Relaxed surfaces of NiV2Se6 (C2/m)

Miller indices refer to the conventional cell with roughly a = 12.8 Å, b = 3.2 Å, c = 10.0 Å, beta = 117.5°. A slab's termination, or an adsorbate's site, needn't be the most stable one. Unless it was free, the lattice is the bulk crystal's, which may come from another functional.

A (20-1) slab (2 Ni, 12 Se and 4 V atoms), relaxed in r2SCAN:
18
Lattice="3.2414 0 0 1.6207 9.0702 0 0 0 24.5446" pbc="T T F"
Se 3.241 8.662 7.27
Se 1.621 2.868 7.734
Se 3.241 5.696 7.796
V 1.621 7.407 8.696
Ni 1.621 1.004 9.09
V 3.241 3.673 9.469
Se 1.621 5.382 10.382
Se 3.241 8.204 10.435
Se 1.621 2.429 10.897
Se 3.241 0.552 13.648
Se 3.241 3.847 14.109
Se 1.621 6.669 14.162
V 3.241 8.377 15.075
Ni 3.241 1.977 15.455
V 1.621 4.643 15.849
Se 3.241 6.355 16.749
Se 3.241 0.113 16.811
Se 3.241 3.389 17.274

A (40-3) slab (4 Ni, 24 Se and 8 V atoms), relaxed in r2SCAN:
36
Lattice="3.2414 0 0 1.6207 20.1672 0 0 0 26.9089" pbc="T T F"
Se 3.241 1.357 7.284
Se 1.621 18.252 7.867
Se 3.241 4.414 8.419
V 1.621 2.617 8.701
Ni 1.621 20.154 9.162
Se 1.621 15.604 9.297
V 3.241 17.511 9.614
Se 3.241 12.894 10.124
Se 3.241 1.905 10.455
Se 3.241 9.632 10.726
Se 1.621 18.807 11.025
V 1.621 14.207 11.516
Se 3.241 16.119 11.849
Ni 3.241 11.552 12
Se 3.241 6.988 12.177
V 1.621 8.897 12.478
Se 1.621 4.309 13.038
Se 3.241 13.478 13.262
Se 1.621 1.04 13.647
Se 3.241 10.209 13.871
V 3.241 5.621 14.431
Se 1.621 7.53 14.732
Ni 1.621 2.966 14.909
Se 3.241 18.566 15.06
V 3.241 0.311 15.392
Se 1.621 15.878 15.884
Se 1.621 4.886 16.183
Se 1.621 12.613 16.454
Se 1.621 1.624 16.785
V 3.241 17.175 17.295
Se 1.621 19.081 17.611
Ni 1.621 14.531 17.747
V 3.241 11.901 18.208
Se 1.621 10.104 18.49
Se 1.621 16.434 19.042
Se 1.621 13.161 19.625
